Relaxed structures: Ni(111) on Sc2Si2O7(110) (thortveitite structure)

The metal film is strained to fit the substrate, and the learned potential PET-MAD placed it. DFT then relaxed the substrate's upper half and the film's two nearest planes, with the rest of the film rigid.

The substrate's slab alone (28 O, 8 Sc and 8 Si atoms), relaxed in r2SCAN+rVV10:
44
Lattice="4.6766 0 0 -1.4363 10.5868 0 0 0 28.293" pbc="T T F"
O 0.089 0.569 5.5
O -0.629 5.862 5.5
O 1.782 2.841 5.71
O 1.063 8.134 5.71
Sc 2.635 4.608 6.15
Sc 1.917 9.902 6.15
Si 1.006 1.584 6.372
Si 0.288 6.877 6.372
O 2.092 0.571 7.137
O 1.374 5.864 7.137
O 0.073 2.179 7.575
O -0.645 7.473 7.575
O 3.24 4.307 8.031
O 2.522 9.6 8.031
Si 4.132 3.122 8.72
Si 3.414 8.415 8.72
Sc 2.526 0.227 9.165
Sc 1.808 5.521 9.165
O 3.183 2.132 9.595
O 0.653 3.803 9.593
O 2.465 7.425 9.595
O -0.065 9.096 9.593
O 1.124 0.99 10.573
O 0.406 6.284 10.573
O 2.898 4.669 10.755
O 2.18 9.962 10.755
Sc 1.794 2.896 11.09
Sc 1.076 8.189 11.09
Si 0.205 0.041 11.531
Si -0.513 5.334 11.531
O 0.379 4.152 12.224
O -0.339 9.446 12.224
O 4.345 1.048 12.667
O 3.626 6.341 12.667
O 2.264 2.578 13.106
O 1.546 7.872 13.106
Si 3.377 1.593 13.869
Si 2.659 6.886 13.869
Sc 1.017 3.853 14.092
Sc 0.299 9.147 14.092
O 2.624 0.314 14.514
O 1.906 5.607 14.514
O 4.269 2.618 14.755
O 3.55 7.911 14.755

The strained film alone (40 Ni atoms), relaxed in r2SCAN+rVV10:
40
Lattice="4.6766 0 0 -1.4363 10.5868 0 0 0 28.293" pbc="T T F"
Ni 0.095 1.301 17.007
Ni 2.433 1.301 17.007
Ni 1.211 3.419 17.007
Ni 3.549 3.419 17.007
Ni -0.012 5.536 17.007
Ni 2.327 5.536 17.007
Ni 1.104 7.653 17.007
Ni 3.442 7.653 17.007
Ni -0.119 9.771 17.007
Ni 2.22 9.771 17.007
Ni 1.264 0.565 19.02
Ni 3.602 0.565 19.02
Ni 0.041 2.683 19.02
Ni 2.38 2.683 19.02
Ni 1.157 4.8 19.02
Ni 3.495 4.8 19.02
Ni -0.065 6.917 19.02
Ni 2.273 6.917 19.02
Ni 1.05 9.035 19.02
Ni 3.389 9.035 19.02
Ni 1.211 1.945 21.046
Ni 3.549 1.945 21.046
Ni -0.012 4.062 21.046
Ni 2.327 4.062 21.046
Ni 1.104 6.179 21.046
Ni 3.443 6.179 21.046
Ni -0.118 8.297 21.046
Ni 2.22 8.297 21.046
Ni -1.341 10.414 21.046
Ni 0.997 10.414 21.046
Ni 0.06 1.239 23.047
Ni 2.398 1.239 23.047
Ni 1.175 3.356 23.047
Ni 3.514 3.356 23.047
Ni -0.047 5.474 23.047
Ni 2.291 5.474 23.047
Ni 1.069 7.591 23.047
Ni 3.407 7.591 23.047
Ni -0.154 9.708 23.047
Ni 2.184 9.708 23.047
